Relaxed point defects in SnO2 (P42/mnm)

Each is one defect in a periodic cell, named by the atoms that it adds and removes. Nearby atoms may have rearranged, and its site needn't be the most stable one. Unless it was free, the lattice is the bulk crystal's, which may come from another functional.

One interstitial Cu atom (CuO32Sn16), relaxed in r2SCAN with the lattice free:
49
Lattice="-4.8281 -4.8129 -6.4334 -4.8169 4.8017 -6.4334 -0.0223 -19.2293 -12.8668" pbc="T T T"
O -8.213 -17.795 -22.49
Sn -7.218 -16.819 -20.937
O -6.32 -15.895 -19.311
O -8.085 -13.04 -19.305
O -3.981 -20.172 -17.694
O -5.794 -18.301 -17.715
O -3.906 -15.378 -17.715
O -5.719 -13.508 -17.694
Sn -7.112 -12.017 -17.677
O -3.38 -17.759 -16.087
Sn -4.831 -14.479 -16.092
O -6.304 -11.083 -16.057
O -8.186 -8.163 -16.108
Sn -2.402 -16.828 -14.5
O -3.906 -15.362 -14.465
O -5.8 -13.5 -14.525
O -3.888 -10.565 -14.525
O -5.782 -8.703 -14.465
Sn -7.286 -7.237 -14.5
O -1.477 -15.895 -12.891
Sn -4.839 -14.288 -12.91
O -3.357 -12.898 -12.896
Sn -4.849 -9.777 -12.91
O -6.42 -6.223 -12.872
O -8.185 -3.368 -12.878
Cu -4.838 -7.225 -12.297
Sn -2.415 -12.02 -11.266
O -3.91 -10.575 -11.27
O -5.843 -8.752 -11.276
O -3.834 -5.699 -11.276
O -5.767 -3.875 -11.271
Sn -7.262 -2.43 -11.266
Sn -0.04 -14.388 -9.658
O -1.491 -11.108 -9.654
O -3.362 -8.146 -9.71
Sn -4.835 -4.82 -9.669
O -6.308 -1.485 -9.674
Sn -2.47 -7.246 -8.07
O -3.916 -5.77 -8.065
O -5.761 -3.897 -8.066
O -3.905 -0.938 -8.066
O -5.75 0.934 -8.065
O -1.503 -6.354 -6.463
O -3.383 -3.357 -6.458
Sn -4.832 0.004 -6.458
Sn -2.565 -2.433 -4.81
O -1.487 -1.491 -3.276
Sn -0.014 -4.817 -3.236
Sn -0.006 -0.027 -0.024

One interstitial H atom (HO48Sn24), relaxed in r2SCAN with the lattice free:
73
Lattice="9.518 -0.0216 0 9.4964 9.5776 0 19.036 -0.0433 9.6342" pbc="T T T"
O 6.174 1.47 0.004
O 10.97 1.487 0.007
O 3.34 3.305 -0.001
O 12.84 8.081 0.001
H 12.378 0.144 1.591
O 13.151 0.757 1.591
O 8.591 0.896 1.591
Sn 7.151 2.386 1.591
Sn 11.828 2.517 1.591
O 15.228 3.85 1.591
O 10.412 3.927 1.591
O 13.342 5.665 1.591
O 18.085 5.69 1.591
Sn 11.887 7.109 1.591
Sn 16.661 7.168 1.591
O 15.207 8.668 1.591
O 20.071 8.704 1.591
Sn 9.537 -0.01 3.2
O 15.692 1.448 3.178
O 10.97 1.487 3.175
O 12.858 3.284 3.183
O 17.588 3.277 3.199
Sn 14.3 4.771 3.202
Sn 19.002 4.778 3.214
O 20.463 6.238 3.204
O 15.72 6.266 3.199
O 17.597 8.084 3.193
O 22.358 8.059 3.182
Sn 23.849 9.48 3.255
O 13.355 0.874 4.784
O 18.105 0.882 4.799
Sn 11.912 2.372 4.799
Sn 16.658 2.361 4.806
O 15.216 3.843 4.804
O 19.979 3.834 4.788
O 18.102 5.674 4.819
O 22.861 5.669 4.797
Sn 16.677 7.152 4.813
Sn 21.411 7.152 4.805
O 19.979 8.65 4.797
O 24.752 8.606 4.842
Sn 14.276 -0.022 6.408
Sn 19.054 -0.036 6.408
O 15.722 1.445 6.408
O 20.501 1.435 6.408
O 17.6 3.275 6.408
O 22.363 3.263 6.408
Sn 19.058 4.734 6.408
Sn 23.797 4.752 6.408
O 20.481 6.23 6.408
O 25.251 6.213 6.408
O 22.347 8.069 6.408
O 27.129 8.051 6.408
O 18.105 0.882 8.017
O 22.873 0.852 8.033
Sn 26.176 2.34 8.011
Sn 21.43 2.351 8.018
O 19.979 3.834 8.029
O 24.734 3.821 8.013
O 22.861 5.669 8.02
O 27.62 5.652 7.998
Sn 26.195 7.131 8.004
Sn 30.929 7.13 8.012
O 24.752 8.606 7.974
O 29.497 8.628 8.02
Sn 19.055 -0.031 9.617
O 27.106 3.255 9.618
Sn 23.818 4.749 9.615
Sn 28.519 4.756 9.603
O 25.238 6.244 9.618
O 29.98 6.216 9.613
O 27.115 8.062 9.623
Sn 33.367 9.458 9.562

One interstitial B atom (BO48Sn24), relaxed in r2SCAN with the lattice free:
73
Lattice="0.0108 -9.5564 0 9.6562 9.5457 0 -0.0215 19.1127 9.6298" pbc="T T T"
O 3.328 -1.413 0.01
Sn 4.831 -0.01 0.007
O 3.383 3.245 0.022
O 6.242 1.513 0.058
O 5.974 -1.057 1.287
Sn 7.316 6.997 1.511
Sn 2.374 -2.355 1.582
O 0.832 -0.953 1.623
Sn 2.389 2.372 1.61
Sn 7.313 2.509 1.578
O 0.966 3.855 1.56
O 5.772 3.898 1.618
O 8.825 5.687 1.622
O 3.902 5.78 1.598
O 8.684 10.499 1.572
O 3.686 0.763 1.884
O 1.355 1.544 3.205
O 3.309 3.352 3.205
Sn 0.116 4.749 3.205
Sn 4.793 4.805 3.205
O 1.535 6.234 3.205
O 6.317 6.272 3.205
O 3.087 8.32 3.205
O 7.909 8.268 3.205
Sn 5.919 9.231 3.205
B 3.768 9.613 3.205
Sn 9.611 9.604 3.205
O 6.485 11.153 3.205
O 8.245 12.955 3.205
O 3.676 10.32 4.525
Sn 2.389 2.372 4.799
O 0.966 3.855 4.849
O 3.902 5.78 4.811
Sn 2.364 7.201 4.827
O 0.822 8.603 4.786
O 8.684 10.499 4.838
Sn 7.302 12.065 4.831
O 5.761 13.454 4.792
O 8.815 15.243 4.787
Sn 7.305 16.554 4.899
O 5.963 8.499 5.122
Sn 0.038 4.779 6.445
O 1.491 6.253 6.426
O 3.317 8.144 6.399
Sn 4.821 9.546 6.402
O 1.462 10.997 6.416
O 6.231 11.069 6.352
O 3.373 12.802 6.387
Sn 4.792 14.319 6.416
O 8.266 17.544 6.445
Sn 9.621 19.1 6.423
O 8.182 12.891 6.463
O 6.361 15.665 6.472
O 0.946 8.666 8.02
O 3.894 10.469 8.02
Sn 2.411 11.912 8.02
O 0.985 13.402 8.02
O 5.691 13.356 8.02
O 8.758 15.245 8.02
O 3.868 15.269 8.02
Sn 7.24 16.717 8.02
Sn 2.401 16.755 8.02
O 5.75 18.183 8.02
O 8.637 20.008 8.02
Sn 7.161 21.478 8.02
Sn 0.027 14.336 9.594
Sn 4.792 14.319 9.623
O 1.48 15.81 9.613
Sn 9.621 19.1 9.616
O 1.451 20.554 9.623
O 8.172 22.448 9.576
O 6.351 25.221 9.567
O 8.255 27.1 9.594

One interstitial Ni atom (NiO48Sn24, net moment 1.2 μB), relaxed in r2SCAN with the lattice free:
73
Lattice="9.5712 -0.0028 -0.0244 9.5683 9.6375 -0.0186 19.1178 0.0002 9.5824" pbc="T T T"
O 12.989 3.263 0.061
Sn 7.366 2.421 1.548
O 13.319 0.799 1.565
O 8.694 0.909 1.573
Sn 11.759 2.39 1.598
Ni 14.355 2.408 1.577
O 10.433 3.905 1.575
O 15.381 4.019 1.563
O 18.183 5.739 1.553
O 13.397 5.758 1.561
Sn 11.939 7.229 1.57
Sn 16.754 7.222 1.56
O 15.295 8.694 1.57
O 20.081 8.71 1.552
O 15.711 1.542 3.07
O 10.98 1.468 3.222
O 12.865 3.343 3.161
O 17.699 3.327 3.176
Sn 19.12 4.849 3.18
Sn 14.317 4.901 3.197
O 15.79 6.336 3.175
O 20.577 6.303 3.154
O 17.677 8.143 3.164
O 22.454 8.107 3.167
Sn 23.911 9.541 3.172
Sn 19.13 9.594 3.178
O 18.147 0.911 4.738
Sn 16.702 2.409 4.75
O 13.405 0.913 4.752
Sn 21.532 2.411 4.777
O 15.263 3.903 4.753
O 20.073 3.895 4.761
O 18.185 5.74 4.778
O 22.957 5.751 4.783
Sn 16.746 7.225 4.782
Sn 21.494 7.219 4.776
O 20.057 8.71 4.781
O 24.868 8.711 4.769
O 27.247 8.158 6.346
Sn 14.321 0.003 6.372
Sn 19.113 0.023 6.359
O 15.765 1.494 6.352
O 20.587 1.489 6.373
O 17.658 3.325 6.358
O 22.479 3.32 6.378
Sn 19.131 4.791 6.372
Sn 23.922 4.81 6.36
O 20.564 6.294 6.368
O 25.368 6.294 6.352
O 22.443 8.157 6.361
Sn 26.283 2.399 7.929
O 22.943 5.739 7.946
O 27.754 5.741 7.932
Sn 26.316 7.232 7.937
Sn 31.067 7.227 7.931
O 24.853 8.699 7.931
O 29.627 8.711 7.934
O 18.173 0.919 7.969
O 22.98 0.911 7.978
Sn 21.542 2.406 7.981
O 20.098 3.903 7.993
O 24.838 3.9 7.98
O 27.265 3.345 9.508
Sn 28.681 4.858 9.534
Sn 33.472 4.905 9.518
O 30.135 6.309 9.548
O 34.928 6.34 9.522
O 32.021 8.119 9.539
Sn 28.691 9.601 9.532
Sn 33.495 9.555 9.516
O 20.545 1.485 9.554
O 25.383 1.465 9.563
O 27.234 8.149 9.558
